Relaxed crystal structures

RbAuO2 (Cmcm), relaxed in r2SCAN+rVV10:
{"group": "Cmcm", "cell": {"a": 4.425, "b": 12.357, "c": 6.026}, "sites": [["Rb", "4c", 0, 0.2957, 0.25], ["Au", "4c", 0, 0.0026, 0.25], ["O", "8f", 0, 0.1072, -0.0049]]}

RbAgO2 (Cmcm), relaxed in r2SCAN+rVV10:
{"group": "Cmcm", "cell": {"a": 4.369, "b": 12.497, "c": 5.933}, "sites": [["Rb", "4c", 0, 0.2941, 0.25], ["Ag", "4c", 0, 0.0027, 0.25], ["O", "8f", 0, 0.1071, -0.0054]]}

Rb2PtZn (P-3m1), relaxed in r2SCAN+rVV10:
{"group": "P-3m1", "cell": {"a": 5.712, "c": 4.847}, "sites": [["Rb", "2d", "1/3", "2/3", 0.1956], ["Pt", "1a", 0, 0, 0], ["Zn", "1b", 0, 0, 0.5]]}

Rb7Au3W2O8 (P-42m), relaxed in r2SCAN+rVV10:
{"group": "P-42m", "cell": {"a": 6.911, "c": 11.826}, "sites": [["Rb", "1a", 0, 0, 0], ["Rb", "2f", 0.5, 0, 0.5], ["Rb", "4m", 0, 0.5, 0.1906], ["Au", "1d", 0.5, 0.5, 0], ["Au", "2h", 0.5, 0.5, 0.2412], ["W", "2g", 0, 0, 0.304], ["O", "4n", 0.1413, 0.1413, 0.2086], ["O", "4n", 0.1531, 0.1531, 0.6151]]}

Rb7Au3W2O8 (P-3m1), relaxed in r2SCAN+rVV10:
{"group": "P-3m1", "cell": {"a": 6.005, "c": 15.94}, "sites": [["Rb", "1a", 0, 0, 0], ["Rb", "2d", "1/3", "2/3", 0.8315], ["Rb", "2c", 0, 0, 0.2738], ["Rb", "2d", "1/3", "2/3", 0.5665], ["Au", "1b", 0, 0, 0.5], ["Au", "2d", "1/3", "2/3", 0.3561], ["W", "2d", "1/3", "2/3", 0.1076], ["O", "2d", "1/3", "2/3", -0.0036], ["O", "6i", 0.1728, 0.8272, 0.1462]]}

Rb4PtZnO2 (C2/m), relaxed in r2SCAN+rVV10:
{"group": "C2/m", "cell": {"a": 13.43, "b": 4.253, "c": 7.824, "beta": 110.05}, "sites": [["Rb", "4i", 0.6491, 0, 0.8334], ["Rb", "4i", 0.6452, 0, 0.3463], ["Pt", "2c", 0, 0, 0.5], ["Zn", "2a", 0, 0, 0], ["O", "4i", 0.1382, 0, 0.0955]]}

RbGaSb2 (P21/m), relaxed in r2SCAN+rVV10:
{"group": "P2_1/m", "cell": {"a": 8.051, "b": 4.343, "c": 8.022, "beta": 98.72}, "sites": [["Rb", "2e", 0.7254, 0.25, 0.4746], ["Ga", "2e", 0.1249, 0.25, 0.9062], ["Sb", "2e", 0.0494, 0.25, 0.2207], ["Sb", "2e", 0.4575, 0.25, 0.8857]]}

Rb7Au3W2O8 (Cm), relaxed in r2SCAN+rVV10:
{"group": "Cm", "cell": {"a": 12.743, "b": 9.17, "c": 13.07, "beta": 132.37}, "sites": [["Rb", "2a", 0, 0, 0], ["Rb", "4b", 0.2554, 0.263, 0.3729], ["Rb", "4b", 0.2377, 0.2245, 0.6649], ["Rb", "4b", 0.2658, 0.2732, 0.0415], ["Au", "2a", 0.5461, 0, 0.0739], ["Au", "2a", 0.3496, 0, 0.2557], ["Au", "2a", 0.6397, 0, 0.7636], ["W", "2a", 0.0266, 0, 0.3579], ["W", "2a", -0.004, 0, 0.7237], ["O", "2a", 0.2155, 0, 0.4889], ["O", "2a", 0.9731, 0, 0.1907], ["O", "4b", -0.0348, 0.1606, 0.3783], ["O", "2a", 0.1336, 0, 0.7209], ["O", "2a", 0.8252, 0, 0.5527], ["O", "4b", 0.0088, 0.1545, 0.8143]]}

Rb7Ag3W2O8 (Cm), relaxed in r2SCAN+rVV10:
{"group": "Cm", "cell": {"a": 12.502, "b": 9.524, "c": 13.007, "beta": 132.07}, "sites": [["Rb", "2a", 0, 0, 0], ["Rb", "4b", 0.2531, 0.2611, 0.3783], ["Rb", "4b", 0.2339, 0.2179, 0.6605], ["Rb", "4b", 0.2393, 0.2914, 0.0319], ["Ag", "2a", 0.4906, 0, 0.0907], ["Ag", "2a", 0.3925, 0, 0.2368], ["Ag", "2a", 0.6034, 0, 0.7324], ["W", "2a", 0.0167, 0, 0.351], ["W", "2a", -0.0108, 0, 0.7181], ["O", "2a", 0.2084, 0, 0.4812], ["O", "2a", 0.9605, 0, 0.1827], ["O", "4b", -0.0457, 0.1551, 0.3714], ["O", "2a", 0.1258, 0, 0.7105], ["O", "2a", 0.8167, 0, 0.5475], ["O", "4b", 0.0015, 0.1499, 0.8081]]}
